Relaxed point defects in Ca4P2O9 (P21)

Each is one defect in a periodic cell, named by the atoms that it adds and removes. Nearby atoms may have rearranged, and its site needn't be the most stable one. Unless it was free, the lattice is the bulk crystal's, which may come from another functional.

Cr in place of one P atom (Ca32CrO72P15, charge -1, atomic moments summing to 1.8 μB), loosely relaxed in HSE06:
120
Lattice="6.8549 0 9.4341 7.1427 0 -9.4276 0 11.9442 0" pbc="T T T"
Ca 6.894 3.251 -8.42
O 7.649 6.549 -6.943
O 6.84 9.555 -6.684
P 8.735 5.633 -6.401
Ca 7.179 11.939 -6.023
O 6.406 2.311 -5.894
P 5.049 3.037 -5.882
Ca 8.653 2.78 -4.967
O 8.514 5.168 -4.953
O 9.762 9.677 -4.996
O 5.402 6.635 -4.809
O 8.668 0.668 -4.613
O 4.767 3.708 -4.553
O 5.609 11.157 -4.483
Ca 5.41 8.751 -4.408
Ca 3.644 5.744 -3.859
Ca 10.647 5.749 -3.824
O 7.515 8.307 -3.506
Cr 9.098 9.031 -3.534
Ca 6.952 6.024 -3.419
O 3.242 8.025 -3.215
O 10.38 7.906 -3.056
O 4.107 0.495 -2.991
O 11.128 0.503 -2.996
P 5.385 11.604 -3.031
O 7.337 3.514 -2.756
O 2.72 3.024 -2.725
O 9.738 3.045 -2.721
O 6.478 0.548 -2.458
Ca 1.855 0.447 -2.439
Ca 8.865 0.426 -2.396
Ca 5.136 2.743 -2.377
Ca 12.149 2.756 -2.374
O 2.073 10.039 -2.378
O 9.11 10.127 -2.165
O 5.255 10.334 -2.171
O 1.906 5.369 -2.118
O 8.873 5.356 -2.1
O 12.302 10.389 -2.094
P 1.635 3.847 -2.029
P 8.635 3.832 -2.013
O 4.996 5.097 -1.996
O 12.017 5.117 -1.97
O 5.808 7.34 -1.44
Ca 3.753 8.687 -0.977
Ca 7.256 9.255 -1.045
Ca 10.703 8.736 -0.95
P 5.318 6.02 -0.814
P 12.367 6.045 -0.803
O 1.591 3.502 -0.536
O 8.606 3.478 -0.522
Ca 5.254 0.097 -0.121
Ca 12.253 0.092 -0.12
O 5.139 2.293 -0.145
O 12.144 2.283 -0.143
O 0.583 11.447 -0.08
O 2.881 0.459 -0.036
O 9.884 0.47 0.002
O 4.08 6.315 0.045
O 11.129 6.429 0.022
O 7.564 11.479 -0.015
O 6.413 5.429 0.072
O 13.392 5.405 0.136
Ca 1.691 6.094 0.12
Ca 8.737 6.09 0.123
O 1.865 8.274 0.138
O 8.817 8.25 0.176
O 5.405 9.592 0.419
O 12.417 9.492 0.522
P 1.659 0.099 0.825
P 8.665 0.109 0.867
Ca 10.259 2.725 0.979
Ca 3.251 2.754 0.965
Ca 6.755 3.253 1.003
O 1.133 1.39 1.495
O 8.158 1.399 1.554
P 5.385 9.795 1.938
P 12.378 9.811 2.018
O 2.013 11.106 1.979
O 9.039 11.1 2.006
O 1.68 4.368 2.142
O 5.024 11.288 2.148
O 12.078 11.329 2.129
O 8.673 4.326 2.164
O 4.947 4.048 2.37
O 11.929 4.048 2.382
Ca 5.135 6.406 2.438
Ca 12.139 6.411 2.432
Ca 1.914 8.744 2.37
Ca 8.87 8.719 2.374
O 7.488 6.51 2.479
O 4.378 8.818 2.535
O 6.718 9.566 2.636
O 11.311 8.957 2.704
O 9.874 6.431 2.897
P 8.593 5.617 3.012
O 2.881 6.44 2.974
O 3.712 2.093 3.224
O 10.743 2.06 3.234
Ca 7.031 11.887 3.422
O 6.238 2.279 3.528
P 4.9 3.04 3.543
Ca 3.362 11.784 3.895
Ca 10.349 11.752 3.888
Ca 8.497 2.78 4.412
O 8.409 5.183 4.475
O 5.281 6.657 4.626
O 9.273 9.687 4.564
O 8.537 0.681 4.797
O 4.638 3.715 4.873
Ca 4.96 8.756 4.968
O 5.493 11.118 4.978
O 7.589 8.311 5.889
P 8.946 9.018 5.89
Ca 6.82 6.048 6
P 5.268 11.618 6.411
O 7.189 3.565 6.656
O 6.358 0.593 6.944
O 5.85 7.305 7.997
Ca 7.103 9.245 8.412

Cr in place of one P atom (Ca32CrO72P15, charge -2, atomic moments summing to 2.7 μB), loosely relaxed in HSE06:
120
Lattice="6.8549 0 9.4341 7.1427 0 -9.4276 0 11.9442 0" pbc="T T T"
Ca 6.893 3.242 -8.405
O 7.656 6.542 -6.944
O 6.847 9.546 -6.694
P 8.735 5.623 -6.387
Ca 7.177 11.934 -6.024
O 6.404 2.309 -5.876
P 5.044 3.03 -5.875
O 9.95 9.632 -5.102
Ca 8.654 2.779 -4.927
O 8.509 5.192 -4.93
O 5.404 6.634 -4.803
O 8.662 0.653 -4.611
O 4.742 3.695 -4.55
O 5.586 11.174 -4.488
Ca 5.399 8.77 -4.393
Ca 3.66 5.739 -3.846
Ca 10.66 5.796 -3.811
Cr 9.086 9.054 -3.599
Ca 6.977 6.15 -3.378
O 7.36 8.402 -3.366
O 3.249 8.026 -3.197
O 10.485 7.917 -3.098
O 4.09 0.546 -3.025
O 11.132 0.517 -2.999
P 5.352 11.629 -3.04
O 2.707 3.024 -2.724
O 9.749 3.069 -2.707
O 7.344 3.495 -2.748
O 6.457 0.554 -2.461
Ca 8.858 0.373 -2.377
Ca 5.142 2.742 -2.376
Ca 12.144 2.766 -2.372
O 2.073 10.05 -2.386
O 5.176 10.38 -2.167
O 1.908 5.372 -2.108
O 8.856 5.365 -2.085
O 9.069 10.146 -2.104
O 12.33 10.442 -2.054
P 8.632 3.838 -2.004
P 1.628 3.852 -2.026
O 4.991 5.07 -1.983
O 12.025 5.125 -1.964
O 5.756 7.313 -1.381
Ca 7.266 9.246 -1.122
Ca 3.771 8.686 -0.966
Ca 10.651 8.779 -1.026
P 5.287 5.979 -0.785
P 12.382 6.041 -0.789
O 1.579 3.498 -0.536
O 8.606 3.488 -0.51
Ca 5.245 0.087 -0.126
Ca 12.241 0.087 -0.119
O 5.136 2.289 -0.14
O 12.145 2.284 -0.138
O 0.578 11.46 -0.104
O 2.873 0.472 -0.041
O 9.885 0.497 0.021
O 11.143 6.446 0.019
O 7.544 11.55 0.005
O 6.391 5.4 0.101
Ca 1.659 6.111 0.126
Ca 8.737 6.096 0.131
O 4.039 6.24 0.069
O 1.875 8.282 0.126
O 13.376 5.371 0.167
O 8.804 8.236 0.176
O 5.458 9.635 0.364
O 12.417 9.485 0.513
P 1.649 0.105 0.813
P 8.664 0.137 0.881
Ca 10.262 2.734 0.981
Ca 3.248 2.761 0.967
Ca 6.756 3.238 1.009
O 1.119 1.39 1.487
O 8.184 1.424 1.596
P 5.411 9.763 1.888
P 12.383 9.8 2.008
O 1.996 11.107 1.961
O 9.035 11.105 2.003
O 12.082 11.319 2.124
O 1.66 4.339 2.18
O 8.675 4.307 2.187
O 5 11.236 2.151
O 4.943 4.023 2.367
O 11.928 4.044 2.392
Ca 5.146 6.372 2.422
Ca 12.149 6.415 2.439
O 4.433 8.714 2.393
Ca 8.879 8.718 2.35
Ca 1.968 8.752 2.368
O 7.505 6.499 2.474
O 6.734 9.563 2.615
O 11.315 8.948 2.694
O 9.888 6.416 2.886
P 8.605 5.609 3.017
O 2.888 6.411 2.962
O 10.748 2.047 3.226
O 3.709 2.071 3.215
Ca 7.017 11.872 3.419
O 6.231 2.265 3.536
P 4.889 3.02 3.545
Ca 10.343 11.748 3.877
Ca 3.365 11.752 3.904
Ca 8.494 2.775 4.404
O 8.427 5.189 4.484
O 5.311 6.624 4.593
O 9.295 9.677 4.564
O 8.528 0.674 4.786
O 4.617 3.697 4.869
Ca 4.905 8.748 4.901
O 5.515 11.119 4.996
O 7.604 8.31 5.889
P 8.957 9.018 5.893
Ca 6.825 6.07 6.002
P 5.281 11.643 6.416
O 7.182 3.582 6.654
O 6.364 0.642 6.926
Ca 8.703 0.454 6.988
O 5.934 7.269 8.031
Ca 7.101 9.25 8.406

Cr in place of one P atom (Ca32CrO72P15, charge -3, atomic moments summing to 3.2 μB), relaxed in HSE06:
120
Lattice="6.8549 0 9.4341 7.1427 0 -9.4276 0 11.9442 0" pbc="T T T"
Ca 6.894 3.225 -8.401
O 7.651 6.495 -6.969
O 6.836 9.542 -6.708
P 8.73 5.58 -6.406
Ca 7.188 11.9 -6.004
O 6.394 2.293 -5.875
P 5.04 3.021 -5.874
O 10.02 9.67 -5.088
O 8.491 5.143 -4.955
Ca 8.661 2.767 -4.92
O 5.366 6.627 -4.827
O 8.661 0.656 -4.618
O 4.737 3.685 -4.55
O 5.564 11.169 -4.477
Ca 5.325 8.77 -4.404
Ca 3.662 5.724 -3.823
Ca 10.639 5.836 -3.826
Cr 9.023 8.814 -3.7
Ca 6.989 6.211 -3.431
O 7.208 8.433 -3.334
O 3.24 8.015 -3.151
O 11.16 0.545 -2.996
O 4.083 0.583 -3.047
O 10.589 7.88 -3.025
P 5.33 11.641 -3.034
O 2.701 3.033 -2.742
O 9.76 3.094 -2.71
O 7.346 3.46 -2.744
O 6.447 0.55 -2.459
Ca 8.875 0.304 -2.393
Ca 1.852 0.459 -2.443
Ca 5.149 2.742 -2.376
Ca 12.137 2.787 -2.375
O 2.062 10.057 -2.379
O 1.902 5.369 -2.1
O 8.819 5.37 -2.1
O 9.114 10.156 -2.083
O 5.113 10.418 -2.14
P 8.627 3.84 -2.01
P 1.618 3.852 -2.037
O 4.987 5.057 -1.979
O 12.036 5.143 -1.975
O 12.373 10.476 -2.049
O 5.741 7.305 -1.358
Ca 7.295 9.288 -1.168
Ca 10.613 8.861 -1.063
Ca 3.786 8.676 -0.923
P 5.279 5.967 -0.781
P 12.404 6.037 -0.786
O 1.562 3.467 -0.556
O 8.613 3.499 -0.512
Ca 5.243 0.082 -0.121
Ca 12.239 0.091 -0.121
O 5.135 2.287 -0.141
O 12.14 2.287 -0.14
O 0.579 11.466 -0.099
O 2.876 0.468 -0.033
O 9.892 0.517 0.044
O 11.168 6.464 0.013
O 7.538 11.592 0.019
O 6.383 5.385 0.106
Ca 1.627 6.142 0.125
Ca 8.743 6.123 0.107
O 4.023 6.212 0.069
O 13.361 5.325 0.179
O 8.783 8.245 0.184
O 1.887 8.298 0.162
O 5.495 9.646 0.362
O 12.409 9.518 0.498
P 1.651 0.1 0.824
P 8.666 0.158 0.892
Ca 10.262 2.745 0.978
Ca 3.242 2.766 0.966
Ca 6.758 3.243 1.002
O 1.123 1.387 1.495
O 8.194 1.445 1.615
P 5.422 9.759 1.887
P 12.376 9.81 1.997
O 1.993 11.102 1.969
O 9.027 11.117 2.011
O 12.08 11.33 2.132
O 1.654 4.293 2.161
O 8.672 4.293 2.195
O 4.999 11.229 2.152
Ca 8.873 8.721 2.341
O 4.953 4.018 2.358
O 11.926 4.036 2.395
Ca 5.144 6.377 2.418
Ca 12.147 6.41 2.418
O 4.443 8.697 2.359
O 7.499 6.49 2.465
Ca 1.993 8.736 2.475
O 6.736 9.568 2.632
O 11.3 8.958 2.67
O 9.884 6.416 2.839
O 2.889 6.351 2.929
P 8.606 5.609 3.004
O 10.739 2.045 3.224
O 3.717 2.073 3.209
Ca 7.014 11.882 3.408
O 6.238 2.265 3.532
P 4.895 3.021 3.539
Ca 3.372 11.738 3.926
Ca 10.341 11.753 3.878
Ca 8.493 2.779 4.396
O 8.446 5.205 4.479
O 5.311 6.635 4.574
O 9.344 9.664 4.587
O 8.526 0.675 4.785
O 4.629 3.701 4.862
Ca 4.885 8.773 4.947
O 5.555 11.153 5.004
O 7.61 8.314 5.877
P 8.963 9.015 5.912
Ca 6.812 6.08 5.991
P 5.312 11.675 6.421
O 7.179 3.594 6.629
O 6.385 0.684 6.936
O 6.036 7.234 8.069
Ca 7.111 9.254 8.438
